Relaxed structures: Ni(001) on Y2SiO5(−111) (X2 oxyorthosilicate structure)

The metal film is strained to fit the substrate, and the learned potential PET-MAD placed it. DFT then relaxed the substrate's upper half and the film's two nearest planes, with the rest of the film rigid.

The substrate's slab alone (40 O, 8 Si and 16 Y atoms), relaxed in r2SCAN+rVV10:
64
Lattice="0.0849 7.9403 0 -9.5375 0 0 0 0 28.7089" pbc="T T F"
O -7.999 5.93 5.5
O -3.49 0.671 5.676
Y -0.515 5.414 5.823
Y -7.879 0.114 6.346
O -2.186 4.026 6.317
O -5.55 6.91 6.27
Si -4.835 0.364 6.511
O -6.074 1.439 6.547
O -0.557 7.296 6.732
O -9.173 1.95 7.126
Y -6.557 5.156 7.059
Y -1.949 1.122 7.151
O -4.619 4.204 7.642
O -9.205 4.611 7.642
Si -2.986 4.218 7.715
O -4.214 0.438 8.06
Si -8.74 3.123 8.179
O -7.638 6.921 8.176
O -7.147 3.366 8.405
O -2.463 5.534 8.537
O -2.709 2.829 8.592
Y -5.153 2.339 9.008
Y -0.366 6.321 9.042
O -1.608 0.215 9.237
O -9.395 2.911 9.652
Si -7.025 7.272 9.664
O -6.86 0.904 9.85
Y -3.55 7.168 9.813
O -5.685 6.387 9.869
Y -1.734 2.018 10.497
O -8.217 6.623 10.564
O -3.86 1.212 10.728
O -5.663 3.31 10.955
O -1.204 5.733 11.053
Y -7.746 2.47 11.176
O -3.724 6.05 11.824
O -2.669 3.578 11.857
Y -5.872 5.274 11.891
O -0.096 1.584 12.039
Si -2.392 5.146 12.003
O -7.893 4.273 12.459
Y -9.06 6.092 12.638
Y -4.352 2.152 12.701
O -6.778 1.659 13.092
O -6.968 6.894 13.172
O -2.35 1.119 13.27
Si -0.756 1.363 13.505
O -1.756 5.51 13.479
O -5.298 4.053 13.631
Si -6.519 0.275 13.98
O -0.213 7.811 14.038
O -4.886 0.275 14.058
Y -7.553 3.36 14.539
O -0.333 2.531 14.566
Y -2.853 7.269 14.61
O -8.865 5.122 14.959
O -3.432 3.04 15.121
Si -4.666 4.121 15.174
Y -1.621 4.372 15.322
O -7.326 0.487 15.371
O -3.85 5.508 15.404
Y -8.901 7.012 15.854
O -6.008 3.819 16.015
O -1.418 6.498 16.172

The strained film alone (52 Ni atoms), relaxed in r2SCAN+rVV10:
52
Lattice="0.0849 7.9403 0 -9.5375 0 0 0 0 28.7089" pbc="T T F"
Ni -6.026 0.021 18.393
Ni -3.819 0.631 18.393
Ni -1.611 1.242 18.393
Ni -8.941 1.853 18.393
Ni -6.734 2.464 18.393
Ni -4.526 3.075 18.393
Ni -2.319 3.685 18.393
Ni -0.111 4.296 18.393
Ni -7.441 4.907 18.393
Ni -5.234 5.518 18.393
Ni -3.026 6.128 18.393
Ni -0.819 6.739 18.393
Ni -8.149 7.35 18.393
Ni -0.154 0.326 20.096
Ni -7.484 0.937 20.096
Ni -5.276 1.548 20.096
Ni -3.069 2.158 20.096
Ni -0.861 2.769 20.096
Ni -8.191 3.38 20.096
Ni -5.984 3.991 20.096
Ni -3.776 4.602 20.096
Ni -1.569 5.212 20.096
Ni -8.899 5.823 20.096
Ni -6.691 6.434 20.096
Ni -4.484 7.045 20.096
Ni -2.276 7.656 20.096
Ni -6.027 0.02 21.883
Ni -3.819 0.631 21.883
Ni -1.612 1.241 21.883
Ni -8.942 1.852 21.883
Ni -6.734 2.463 21.883
Ni -4.527 3.074 21.883
Ni -2.319 3.685 21.883
Ni -0.112 4.295 21.883
Ni -7.442 4.906 21.883
Ni -5.234 5.517 21.883
Ni -3.027 6.128 21.883
Ni -0.819 6.739 21.883
Ni -8.149 7.349 21.883
Ni -0.154 0.325 23.616
Ni -7.484 0.936 23.616
Ni -5.277 1.547 23.616
Ni -3.069 2.158 23.616
Ni -0.862 2.768 23.616
Ni -8.192 3.379 23.616
Ni -5.984 3.99 23.616
Ni -3.777 4.601 23.616
Ni -1.569 5.212 23.616
Ni -8.899 5.822 23.616
Ni -6.692 6.433 23.616
Ni -4.484 7.044 23.616
Ni -2.277 7.655 23.616
